Relaxed crystal structures

BaSrPt2 (Pmmn), relaxed in r2SCAN+rVV10:
{"group": "Pmmn", "origin": 2, "cell": {"a": 4.276, "b": 4.526, "c": 11.32}, "sites": [["Ba", "2a", 0.25, 0.25, 0.1129], ["Pt", "2a", 0.25, 0.25, 0.8131], ["Pt", "2b", 0.25, 0.75, 0.6706], ["Sr", "2b", 0.25, 0.75, 0.395]]}

BaSrPt2 (Pmmn), relaxed in r2SCAN+rVV10:
{"group": "Pmmn", "origin": 2, "cell": {"a": 4.298, "b": 4.546, "c": 22.481}, "sites": [["Ba", "2a", 0.25, 0.25, 0.0569], ["Pt", "2a", 0.25, 0.25, 0.909], ["Pt", "2b", 0.25, 0.75, 0.8316], ["Ba", "2b", 0.25, 0.75, 0.2017], ["Sr", "2b", 0.25, 0.75, 0.6891], ["Pt", "2b", 0.25, 0.75, 0.3467], ["Pt", "2a", 0.25, 0.25, 0.4123], ["Sr", "2a", 0.25, 0.25, 0.5522]]}

BaSr2Pt3 (Cmcm), relaxed in r2SCAN+rVV10:
{"group": "Cmcm", "cell": {"a": 4.251, "b": 33.72, "c": 4.506}, "sites": [["Ba", "4c", 0, 0.2119, 0.25], ["Sr", "4c", 0, 0.5459, 0.25], ["Sr", "4c", 0, 0.8834, 0.25], ["Pt", "4c", 0, 0.3129, 0.25], ["Pt", "4c", 0, 0.6385, 0.25], ["Pt", "4c", 0, 0.9772, 0.25]]}

BaCa2Pt3 (Cmcm), relaxed in r2SCAN+rVV10:
{"group": "Cmcm", "cell": {"a": 4.055, "b": 32.929, "c": 4.427}, "sites": [["Ba", "4c", 0, 0.2097, 0.25], ["Ca", "4c", 0, 0.5443, 0.25], ["Ca", "4c", 0, 0.8876, 0.25], ["Pt", "4c", 0, 0.3176, 0.25], ["Pt", "4c", 0, 0.6324, 0.25], ["Pt", "4c", 0, 0.9768, 0.25]]}

BaSr3CaPt5 (Cmcm), relaxed in r2SCAN+rVV10:
{"group": "Cmcm", "cell": {"a": 4.174, "b": 55.471, "c": 4.466}, "sites": [["Ba", "4c", 0, 0.2265, 0.25], ["Sr", "4c", 0, 0.4284, 0.25], ["Sr", "4c", 0, 0.6276, 0.25], ["Sr", "4c", 0, 0.0282, 0.25], ["Ca", "4c", 0, 0.8307, 0.25], ["Pt", "4c", 0, 0.2898, 0.25], ["Pt", "4c", 0, 0.4856, 0.25], ["Pt", "4c", 0, 0.682, 0.25], ["Pt", "4c", 0, 0.0853, 0.25], ["Pt", "4c", 0, 0.8854, 0.25]]}

BaSr2Pt3 (Cmcm), relaxed in r2SCAN+rVV10:
{"group": "Cmcm", "cell": {"a": 4.888, "b": 25.516, "c": 5.388}, "sites": [["Pt", "4a", 0, 0, 0], ["Pt", "8f", 0, 0.3372, -0.0012], ["Ba", "4c", 0, 0.7789, 0.25], ["Sr", "4c", 0, 0.1084, 0.25], ["Sr", "4c", 0, 0.446, 0.25]]}

BaSr2Pt3 (P-62m), relaxed in r2SCAN+rVV10:
{"group": "P-62m", "cell": {"a": 8.461, "c": 5.418}, "sites": [["Pt", "6i", 0.329, 0, 0.2511], ["Ba", "2c", "1/3", "2/3", 0], ["Sr", "1a", 0, 0, 0], ["Sr", "3g", 0.6693, 0, 0.5]]}

BaSrCaPt3 (Cmcm), relaxed in r2SCAN+rVV10:
{"group": "Cmcm", "cell": {"a": 4.762, "b": 25.016, "c": 5.414}, "sites": [["Pt", "4a", 0, 0, 0], ["Pt", "8f", 0, 0.3394, -0.004], ["Ba", "4c", 0, 0.7796, 0.25], ["Ca", "4c", 0, 0.1073, 0.25], ["Sr", "4c", 0, 0.4466, 0.25]]}
